Relaxed point defects in CsNbTeO6 (P312)

Each is one defect in a periodic cell, named by the atoms that it adds and removes. Nearby atoms may have rearranged, and its site needn't be the most stable one. Unless it was free, the lattice is the bulk crystal's, which may come from another functional.

F in place of one O atom (Cs8FNb8O47Te8, charge +1), loosely relaxed in r2SCAN:
72
Lattice="-5.3247 -9.2226 0 -10.6493 0 0 0 0 -13.4411" pbc="T T T"
O -7.444 -9.188 -11.188
O -14.852 -7.424 -11.211
O -9.554 -7.413 -11.165
O -6.983 -6.48 -11.181
O -12.272 -6.375 -11.208
O -6.876 -2.893 -11.243
O -4.343 -1.864 -11.157
O -9.662 -1.814 -11.197
O -12.748 -9.132 -11.116
O -4.728 -4.577 -11.148
O -10.046 -4.53 -11.138
O -12.209 -2.842 -11.143
Nb -7.935 -1.628 -10.28
Te -13.277 -7.572 -10.15
Te -7.992 -7.713 -10.078
Nb -5.356 -6.171 -10.082
Nb -2.663 -1.547 -10.074
Nb -10.601 -6.11 -10.039
Te -10.642 -3.055 -10.043
Te -5.291 -3.108 -10.047
F -13.896 -9.172 -8.973
O -8.562 -9.182 -8.975
O -6.418 -7.473 -8.989
O -11.762 -7.448 -9.006
O -14.326 -6.524 -8.961
O -8.965 -6.464 -8.964
O -5.903 -4.587 -8.976
O -9.035 -2.766 -9.022
O -6.367 -1.881 -9.026
O -11.635 -1.814 -8.968
O -11.167 -4.538 -8.925
O -3.754 -2.831 -8.943
Cs -13.314 -4.62 -6.656
Cs -8.004 -4.576 -6.675
Cs -5.325 -0.031 -6.675
Cs -5.352 -9.221 -6.648
O -12.763 -9.167 -4.462
O -7.435 -9.168 -4.471
O -14.882 -7.43 -4.464
O -9.556 -7.429 -4.476
O -12.322 -6.463 -4.467
O -6.989 -6.462 -4.474
O -10.097 -4.556 -4.47
O -4.771 -4.551 -4.464
O -12.213 -2.815 -4.466
O -6.89 -2.811 -4.463
O -9.651 -1.851 -4.459
O -4.326 -1.848 -4.463
Te -13.32 -7.686 -3.357
Te -7.993 -7.686 -3.371
Nb -10.661 -6.152 -3.375
Nb -5.33 -6.145 -3.367
Te -10.652 -3.079 -3.359
Te -5.329 -3.071 -3.358
Nb -7.991 -1.538 -3.353
Nb -2.665 -1.541 -3.363
O -13.877 -9.168 -2.252
O -8.538 -9.169 -2.259
O -11.755 -7.433 -2.26
O -6.438 -7.419 -2.261
O -14.325 -6.461 -2.256
O -9.006 -6.475 -2.263
O -11.209 -4.564 -2.258
O -5.888 -4.555 -2.257
O -9.091 -2.824 -2.255
O -3.767 -2.815 -2.255
O -11.659 -1.858 -2.253
O -6.331 -1.847 -2.251
Cs -10.596 -9.206 -0.064
Cs -5.38 -9.199 -0.075
Cs -8.022 -4.686 -0.082
Cs -2.669 -4.581 -0.06

F in place of one O atom (Cs8FNb8O47Te8, charge -1), loosely relaxed in r2SCAN:
72
Lattice="-5.3247 -9.2226 0 -10.6493 0 0 0 0 -13.4411" pbc="T T T"
Cs -15.927 -9.173 -13.357
Cs -13.266 -4.671 -13.361
Cs -8.07 -4.643 -13.388
Cs -10.688 -9.175 -13.341
O -4.199 -7.112 -11.344
O -7.696 -0.146 -11.287
O -7.438 -9.146 -11.208
O -12.154 -6.563 -11.199
O -7.053 -6.411 -11.16
O -10.118 -4.591 -11.15
O -6.829 -2.915 -11.217
O -12.234 -2.819 -11.192
O -9.688 -1.862 -11.219
O -4.278 -1.81 -11.201
O -9.613 -7.512 -11.062
O -4.617 -4.502 -11.15
Nb -7.938 -1.664 -10.192
Te -7.996 -7.676 -10.07
Te -13.349 -7.615 -10.109
Nb -5.341 -6.114 -10.09
Te -10.653 -3.089 -10.11
Te -5.238 -3.056 -10.092
Nb -2.621 -1.502 -10.08
Nb -10.655 -6.145 -9.898
O -9.052 -2.943 -9.073
O -6.214 -1.785 -9.077
O -8.531 -9.167 -8.951
O -6.408 -7.513 -9.026
O -5.915 -4.485 -9.017
O -3.691 -2.8 -8.968
O -11.581 -1.773 -9.027
O -8.917 -6.416 -8.936
O -11.292 -4.465 -8.945
O -3.955 -6.525 -8.82
O -11.751 -7.086 -8.681
F -8.312 -0.43 -8.622
Cs -5.326 -9.166 -6.777
Cs -13.333 -4.691 -6.778
Cs -7.96 -4.558 -6.765
Cs -5.366 -0.002 -6.786
O -12.755 -9.16 -4.451
O -9.557 -7.436 -4.465
O -12.322 -6.454 -4.455
O -6.991 -6.458 -4.454
O -10.085 -4.549 -4.46
O -7.423 -9.17 -4.449
O -14.883 -7.428 -4.449
O -4.769 -4.551 -4.447
O -12.222 -2.822 -4.449
O -6.893 -2.813 -4.447
O -9.655 -1.835 -4.45
O -4.332 -1.84 -4.443
Te -7.994 -7.689 -3.356
Nb -10.653 -6.146 -3.372
Te -10.653 -3.071 -3.354
Te -13.317 -7.681 -3.347
Nb -5.333 -6.145 -3.346
Te -5.328 -3.07 -3.343
Nb -7.99 -1.532 -3.347
Nb -2.667 -1.54 -3.341
O -8.563 -9.167 -2.251
O -11.751 -7.425 -2.252
O -6.434 -7.434 -2.25
O -8.997 -6.458 -2.26
O -11.211 -4.558 -2.258
O -9.087 -2.823 -2.254
O -13.876 -9.163 -2.244
O -14.322 -6.456 -2.243
O -5.905 -4.554 -2.249
O -3.761 -2.833 -2.245
O -11.65 -1.842 -2.248
O -6.328 -1.839 -2.243

F in place of one O atom (Cs8FNb8O47Te8, atomic moments summing to 0.9 μB), loosely relaxed in r2SCAN:
72
Lattice="-5.3247 -9.2226 0 -10.6493 0 0 0 0 -13.4411" pbc="T T T"
Cs -10.652 -9.187 -13.412
Cs -5.329 -9.218 -13.424
Cs -13.293 -4.612 -13.435
O -4.204 -7.179 -11.367
O -7.437 -9.169 -11.19
O -12.19 -6.471 -11.244
O -7.053 -6.433 -11.172
O -4.684 -4.512 -11.18
O -6.866 -2.871 -11.165
O -12.207 -2.826 -11.174
O -9.649 -1.832 -11.16
O -4.308 -1.816 -11.163
O -9.588 -7.479 -11.103
O -10.065 -4.568 -11.134
O -7.603 -0.016 -11.149
Te -13.326 -7.561 -10.173
Te -7.996 -7.704 -10.065
Nb -5.365 -6.131 -10.147
Te -10.642 -3.079 -10.078
Te -5.259 -3.075 -10.067
Nb -7.942 -1.636 -10.097
Nb -2.63 -1.528 -10.064
Nb -10.621 -6.138 -9.961
O -6.404 -7.493 -9.03
O -5.889 -4.545 -9.008
O -9.054 -2.882 -8.999
O -3.701 -2.835 -8.965
O -11.6 -1.807 -8.989
O -6.252 -1.837 -8.995
O -8.535 -9.183 -8.946
O -11.8 -7.282 -8.884
O -3.847 -6.576 -8.915
O -8.949 -6.455 -8.931
O -11.244 -4.518 -8.943
F -8.354 -0.223 -8.668
Cs -10.677 -9.219 -6.721
Cs -5.35 -9.177 -6.712
Cs -2.699 -4.661 -6.719
Cs -7.945 -4.596 -6.706
O -12.763 -9.158 -4.454
O -9.554 -7.433 -4.463
O -12.32 -6.454 -4.459
O -10.086 -4.551 -4.465
O -4.779 -4.554 -4.451
O -12.221 -2.822 -4.456
O -6.896 -2.808 -4.452
O -9.657 -1.836 -4.452
O -4.329 -1.845 -4.453
O -7.428 -9.169 -4.45
O -14.884 -7.422 -4.449
O -6.989 -6.462 -4.45
Te -7.994 -7.688 -3.351
Nb -10.654 -6.147 -3.373
Te -10.653 -3.073 -3.359
Te -5.332 -3.068 -3.351
Te -13.319 -7.678 -3.349
Nb -5.334 -6.144 -3.336
Nb -7.994 -1.529 -3.347
Nb -2.668 -1.541 -3.348
O -11.753 -7.425 -2.253
O -9.001 -6.464 -2.253
O -11.208 -4.558 -2.259
O -9.09 -2.82 -2.254
O -13.876 -9.16 -2.242
O -8.557 -9.17 -2.247
O -6.435 -7.431 -2.242
O -14.32 -6.452 -2.243
O -5.901 -4.549 -2.247
O -3.768 -2.824 -2.249
O -11.656 -1.851 -2.249
O -6.33 -1.838 -2.248
Cs -8.036 -4.623 0

W in place of one Nb atom (Cs8Nb7O48Te8W, charge +1), loosely relaxed in r2SCAN:
72
Lattice="-5.3247 -9.2226 0 -10.6493 0 0 0 0 -13.4411" pbc="T T T"
O -12.778 -9.157 -11.191
O -7.394 -9.151 -11.17
O -9.525 -7.41 -11.197
O -4.289 -7.377 -11.155
O -12.342 -6.441 -11.171
O -6.9 -6.438 -11.161
O -10.097 -4.558 -11.191
O -4.781 -4.645 -11.163
O -6.886 -2.855 -11.17
O -12.21 -2.805 -11.186
O -9.637 -1.85 -11.181
O -4.314 -1.885 -11.191
Te -13.311 -7.686 -10.081
Te -7.985 -7.687 -10.086
W -5.326 -6.151 -10.083
Nb -10.647 -6.139 -10.088
Te -10.647 -3.075 -10.084
Te -5.321 -3.086 -10.085
Nb -7.991 -1.541 -10.077
Nb -2.654 -1.546 -10.074
O -13.898 -9.151 -8.988
O -8.516 -9.158 -8.971
O -11.77 -7.409 -8.973
O -6.359 -7.374 -9.008
O -8.953 -6.442 -8.998
O -3.744 -6.437 -9.007
O -11.197 -4.563 -8.982
O -5.865 -4.646 -9.004
O -3.759 -2.867 -8.994
O -9.084 -2.815 -8.981
O -11.657 -1.858 -8.975
O -6.328 -1.888 -8.972
Cs -13.29 -4.609 -6.659
Cs -8 -4.601 -6.659
Cs -10.655 -0.018 -6.657
Cs -5.326 0 -6.664
O -12.755 -9.166 -4.468
O -7.43 -9.166 -4.467
O -14.875 -7.427 -4.466
O -9.548 -7.426 -4.467
O -12.309 -6.461 -4.466
O -6.984 -6.46 -4.465
O -10.096 -4.555 -4.47
O -4.767 -4.555 -4.467
O -12.21 -2.812 -4.469
O -6.886 -2.814 -4.468
O -9.645 -1.852 -4.468
O -4.322 -1.85 -4.466
Te -13.312 -7.685 -3.362
Te -7.986 -7.685 -3.362
Nb -10.649 -6.15 -3.362
Nb -5.325 -6.149 -3.36
Te -10.649 -3.074 -3.363
Te -5.325 -3.075 -3.362
Nb -7.986 -1.536 -3.362
Nb -2.664 -1.537 -3.361
O -13.868 -9.168 -2.258
O -8.544 -9.168 -2.258
O -11.749 -7.43 -2.259
O -6.425 -7.431 -2.258
O -14.315 -6.462 -2.257
O -8.991 -6.462 -2.258
O -11.203 -4.557 -2.257
O -5.883 -4.557 -2.258
O -9.089 -2.816 -2.258
O -3.763 -2.819 -2.259
O -11.656 -1.855 -2.256
O -6.329 -1.852 -2.257
Cs -13.297 -4.594 -0.064
Cs -8.004 -4.606 -0.064
Cs -10.646 -0.022 -0.064
Cs -5.325 -0.004 -0.059

W in place of one Nb atom (Cs8Nb7O48Te8W, charge -1), loosely relaxed in r2SCAN:
72
Lattice="-5.3247 -9.2226 0 -10.6493 0 0 0 0 -13.4411" pbc="T T T"
Cs -10.612 -9.167 -13.372
Cs -5.369 -9.193 -13.363
Cs -13.312 -4.653 -13.382
Cs -8.004 -4.668 -13.361
O -2.388 -0.083 -11.402
O -9.587 -7.233 -11.252
O -6.566 -6.488 -11.333
O -12.754 -9.175 -11.182
O -12.192 -2.892 -11.202
O -6.91 -2.859 -11.181
O -9.62 -1.865 -11.213
O -4.404 -1.841 -11.225
O -14.902 -7.478 -11.123
O -12.321 -6.464 -11.149
O -9.99 -4.553 -11.099
O -4.669 -4.556 -11.122
Nb -2.67 -1.551 -10.181
Te -13.311 -7.689 -10.069
Te -8.045 -7.721 -10.082
W -5.304 -6.138 -10.077
Te -10.638 -3.071 -10.084
Te -5.323 -3.074 -10.095
Nb -7.988 -1.543 -10.084
Nb -10.665 -6.153 -9.987
O -11.595 -1.767 -9.071
O -13.913 -9.175 -8.983
O -14.263 -6.382 -9.037
O -5.93 -4.556 -9.033
O -11.26 -4.507 -8.966
O -9.084 -2.796 -8.957
O -3.766 -2.828 -9.016
O -6.331 -1.847 -8.984
O -11.781 -7.512 -8.943
O -3.07 -0.08 -8.914
O -6.242 -7.052 -8.823
O -9.253 -6.641 -8.765
Cs -10.581 -9.221 -6.794
Cs -5.381 -9.214 -6.804
Cs -7.984 -4.67 -6.802
Cs -2.695 -4.589 -6.783
O -12.743 -9.166 -4.463
O -7.429 -9.169 -4.463
O -14.882 -7.437 -4.463
O -9.553 -7.432 -4.468
O -12.319 -6.451 -4.464
O -6.989 -6.462 -4.466
O -10.085 -4.553 -4.469
O -4.763 -4.558 -4.461
O -12.214 -2.82 -4.461
O -6.892 -2.826 -4.462
O -9.652 -1.839 -4.461
O -4.322 -1.849 -4.46
Te -13.314 -7.687 -3.364
Te -7.99 -7.687 -3.362
Nb -5.328 -6.151 -3.361
Nb -10.652 -6.148 -3.372
Te -10.647 -3.074 -3.362
Te -5.326 -3.076 -3.361
Nb -7.985 -1.537 -3.362
Nb -2.662 -1.541 -3.352
O -13.88 -9.168 -2.263
O -8.55 -9.169 -2.257
O -11.749 -7.433 -2.266
O -6.428 -7.434 -2.257
O -14.316 -6.459 -2.262
O -8.994 -6.462 -2.26
O -11.212 -4.558 -2.264
O -5.894 -4.558 -2.261
O -9.08 -2.831 -2.264
O -3.758 -2.832 -2.261
O -11.647 -1.847 -2.256
O -6.321 -1.842 -2.263

W in place of one Nb atom (Cs8Nb7O48Te8W, atomic moments summing to 0.9 μB), loosely relaxed in r2SCAN:
72
Lattice="-5.3247 -9.2226 0 -10.6493 0 0 0 0 -13.4411" pbc="T T T"
Cs -10.643 -9.221 -13.435
Cs -5.335 -9.22 -13.434
Cs -7.989 -4.617 -13.435
Cs -2.664 -4.603 -13.434
O -12.774 -9.16 -11.189
O -7.477 -9.183 -11.216
O -9.53 -7.369 -11.218
O -4.267 -7.389 -11.169
O -12.313 -6.465 -11.186
O -6.854 -6.494 -11.216
O -4.797 -4.617 -11.176
O -10.068 -4.547 -11.176
O -12.208 -2.827 -11.184
O -6.886 -2.819 -11.184
O -4.314 -1.877 -11.202
O -9.639 -1.841 -11.186
Te -13.319 -7.682 -10.075
Te -7.988 -7.682 -10.084
W -5.328 -6.154 -10.092
Nb -10.655 -6.136 -10.078
Te -10.644 -3.068 -10.085
Te -5.319 -3.083 -10.082
Nb -7.988 -1.539 -10.075
Nb -2.655 -1.539 -10.084
O -13.87 -9.167 -8.967
O -11.77 -7.41 -8.96
O -6.393 -7.294 -8.959
O -9.031 -6.486 -8.952
O -3.73 -6.455 -8.995
O -5.852 -4.619 -8.995
O -11.221 -4.542 -8.985
O -9.079 -2.82 -8.977
O -3.762 -2.813 -8.972
O -6.332 -1.877 -8.963
O -11.631 -1.825 -8.993
O -8.486 -9.172 -8.946
Cs -10.642 -9.214 -6.726
Cs -5.341 -9.205 -6.729
Cs -13.313 -4.622 -6.729
Cs -7.976 -4.626 -6.73
O -12.75 -9.165 -4.464
O -7.427 -9.166 -4.464
O -14.876 -7.43 -4.461
O -9.55 -7.428 -4.464
O -12.311 -6.457 -4.462
O -6.985 -6.459 -4.462
O -10.089 -4.554 -4.465
O -4.764 -4.555 -4.462
O -12.215 -2.819 -4.464
O -6.89 -2.819 -4.464
O -9.651 -1.844 -4.464
O -4.325 -1.846 -4.463
Te -13.311 -7.685 -3.359
Te -7.986 -7.685 -3.36
Nb -10.65 -6.148 -3.362
Nb -5.325 -6.148 -3.358
Te -10.65 -3.073 -3.362
Te -5.325 -3.074 -3.361
Nb -7.988 -1.536 -3.363
Nb -2.664 -1.537 -3.361
O -13.874 -9.168 -2.258
O -8.548 -9.168 -2.258
O -11.747 -7.433 -2.258
O -6.424 -7.433 -2.257
O -14.313 -6.458 -2.257
O -8.989 -6.459 -2.258
O -11.21 -4.556 -2.259
O -5.887 -4.556 -2.258
O -9.086 -2.821 -2.26
O -3.762 -2.821 -2.259
O -11.653 -1.848 -2.258
O -6.328 -1.847 -2.259

One O vacancy (Cs8Nb8O47Te8), relaxed in r2SCAN:
71
Lattice="5.3247 9.2226 0 5.3247 -9.2226 0 0 0 -13.4411" pbc="T T T"
Cs 7.802 4.353 -13.413
Cs 5.386 -9.09 -13.327
Cs 5.397 0.165 -13.311
Cs 2.837 4.433 -13.291
O 3.983 -3.028 -11.52
O 2.986 -0.186 -11.424
O 6.297 7.127 -11.443
O 6.472 -1.839 -11.209
O 6.126 -4.575 -11.064
O 8.529 0.093 -11.067
O 1.153 1.96 -11.058
O 8.962 2.806 -10.992
O 3.733 6.301 -11.012
O 5.855 4.518 -10.94
O 6.352 1.741 -10.783
O 3.767 2.633 -10.814
Nb 2.775 -1.813 -10.722
Te 5.447 -3.05 -10.125
Nb 5.339 -6.114 -10.022
Nb 8.067 -1.502 -10.021
Te 5.387 6.129 -10.023
Te 8.009 1.544 -9.858
Te 2.629 1.576 -9.728
Nb 5.349 3.073 -9.575
O 4.275 -1.756 -9.332
O 1.707 -2.611 -9.151
O 4.746 -4.451 -9.023
O 4.459 7.509 -9.023
O 4.307 -7.447 -8.865
O 6.891 -2.676 -8.9
O 7.54 0.012 -8.788
O 6.817 -6.431 -8.708
O 7.078 2.781 -8.681
O 4.91 4.813 -8.686
O 4.214 2.127 -8.401
Cs 2.726 -4.404 -6.685
Cs 7.984 -4.546 -6.616
Cs 5.373 -0.209 -6.643
Cs 10.562 -0.022 -6.577
O 5.881 -4.592 -4.362
O 3.223 0.011 -4.357
O 6.423 1.737 -4.444
O 1.081 1.754 -4.368
O 3.656 2.739 -4.437
O 9.019 2.711 -4.418
O 5.897 4.651 -4.441
O 3.794 -2.788 -4.34
O 6.395 -1.885 -4.305
O 8.56 -0.022 -4.338
O 3.785 6.428 -4.338
O 6.384 7.37 -4.334
Nb 5.328 3.048 -3.441
Nb 5.317 -6.173 -3.292
Te 2.667 1.517 -3.286
Te 7.99 1.498 -3.312
Te 5.363 6.124 -3.275
Te 5.351 -3.102 -3.238
Nb 2.703 -1.552 -3.191
Nb 8.02 -1.582 -3.144
O 6.944 2.723 -2.264
O 4.752 -4.601 -2.178
O 7.448 0.025 -2.153
O 4.25 1.822 -2.234
O 9.534 1.81 -2.181
O 1.642 2.745 -2.195
O 4.819 4.599 -2.234
O 6.941 6.36 -2.168
O 6.93 -2.882 -2.124
O 4.354 -1.859 -2.129
O 2.144 0.035 -2.142
O 4.358 7.327 -2.117
